Relaxed point defects in In2Se5 (C2/m)

Each is one defect in a periodic cell, named by the atoms that it adds and removes. Nearby atoms may have rearranged, and its site needn't be the most stable one. Unless it was free, the lattice is the bulk crystal's, which may come from another functional.

One In vacancy (In17Se45), relaxed in r2SCAN+rVV10:
62
Lattice="7.5435 0 7.6757 0 -11.8036 0 11.4819 17.7054 -7.5937" pbc="T T T"
Se 11.637 9.23 -7.402
Se 9.935 7.768 -6.561
Se 7.305 2.363 -4.717
Se 13.577 15.458 -4.732
In 11.002 3.551 -4.597
Se 7.206 10.285 -4.648
In 10.926 11.346 -4.589
Se 13.622 11.348 -4.625
In 10.842 7.287 -4.192
Se 13.557 7.042 -3.737
In 7.293 4.474 -3.12
In 6.867 8.255 -3.051
In 13.36 13.529 -3.078
In 6.995 0.485 -2.927
Se 10.661 1.536 -2.91
Se 10.047 5.263 -2.868
Se 10.6 9.483 -2.767
In 13.298 9.516 -2.799
Se 14.062 6.147 -1.439
Se 1.811 -5.939 -0.765
Se 1.797 -2.051 -0.773
Se 7.978 7.735 -0.817
Se 14.472 13.696 -0.787
Se 8.054 -0.091 -0.688
Se 1.888 1.915 -0.692
Se 7.946 3.8 -0.705
Se 14.431 9.844 -0.545
Se 12.578 4.691 -0.443
Se 6.213 -5.507 -0.032
Se 0.035 -4.51 0.038
Se 6.276 -1.558 -0.005
Se 0.063 -0.58 0.026
Se 6.212 2.35 -0.004
Se 12.751 0.537 0.162
Se 12.618 8.451 0.235
Se 10.834 5.925 0.685
Se 4.5 -4.051 0.85
Se 11.049 2.102 0.832
Se 17.313 3.882 0.838
Se 4.496 -8.029 0.931
Se 10.873 -1.871 0.902
Se 4.543 -0.155 0.9
Se 17.311 11.72 0.858
Se 14.674 6.385 2.757
Se 8.407 -4.187 2.927
In 12.036 6.306 2.923
Se 8.39 -0.233 2.995
Se 8.469 3.661 2.993
In 5.784 -8.069 3.112
In 5.717 -4.118 3.068
In 12.054 -1.464 3.114
In 12.157 2.476 3.085
In 5.674 -0.166 3.171
In 8.199 -6.155 4.672
Se 11.731 -3.557 4.69
In 8.152 -2.246 4.675
Se 5.507 -6.092 4.801
Se 5.468 -2.187 4.825
Se 11.829 0.487 4.81
In 8.228 1.694 4.755
Se 11.946 4.428 4.753
Se 5.547 -9.996 4.894

One Se vacancy (In16Se39), relaxed in r2SCAN+rVV10:
55
Lattice="5.1401 -7.8691 -7.621 -5.1401 -7.8691 7.621 -12.6836 0 -0.0547" pbc="T T T"
In -1.489 -7.897 -5.014
Se -5.377 -9.862 -4.752
Se -5.424 -5.906 -4.758
In -8.078 -9.817 -4.704
Se 1.166 -7.852 -4.652
In -8.112 -5.926 -4.698
Se -2.091 -6.069 -3.193
Se -2.039 -9.739 -3.112
Se -8.399 -11.809 -2.996
In -5.715 -11.811 -3.032
In 0.626 -9.823 -3.007
Se -8.336 -7.895 -2.955
In -5.647 -7.853 -3.029
In 0.591 -5.89 -2.983
Se -8.446 -3.969 -2.99
In -5.749 -3.936 -3.023
Se -10.89 -13.936 -0.795
Se -10.936 -9.962 -0.796
Se -4.543 -8.087 -0.763
Se -10.957 -6.056 -0.778
Se -4.637 -4.021 -0.766
Se -10.92 -2.142 -0.776
Se -4.651 -12.06 -0.726
Se -12.635 -15.476 -0.068
Se -12.66 -11.538 -0.079
Se -6.459 -13.464 -0.012
Se -6.327 -9.537 -0.023
Se -0.015 -7.611 -0.018
Se -6.31 -5.596 -0.045
Se -12.681 -3.67 -0.041
Se -6.806 -1.202 0.318
Se -1.697 -13.927 0.71
Se -8.147 -11.911 0.718
Se -1.757 -10.037 0.698
Se -8.074 -8.05 0.719
Se -1.76 -6.061 0.719
Se -8.156 -4.25 0.732
Se -1.729 -2.115 0.748
Se -4.286 -11.78 2.939
In -13.313 -9.853 2.907
Se -10.623 -9.825 2.899
Se -4.282 -7.883 2.941
Se -10.589 -5.985 2.937
In -13.286 -5.91 2.914
Se -4.238 -3.951 2.903
In -6.928 -3.926 2.918
In -6.969 -11.759 2.965
In -6.972 -7.836 2.991
Se -13.651 -7.902 4.627
In -4.54 -5.88 4.649
Se -7.276 -9.84 4.719
In -4.579 -9.808 4.681
In -10.983 -7.896 4.686
Se -7.228 -5.876 4.709
Se -9.953 -8.14 7.018
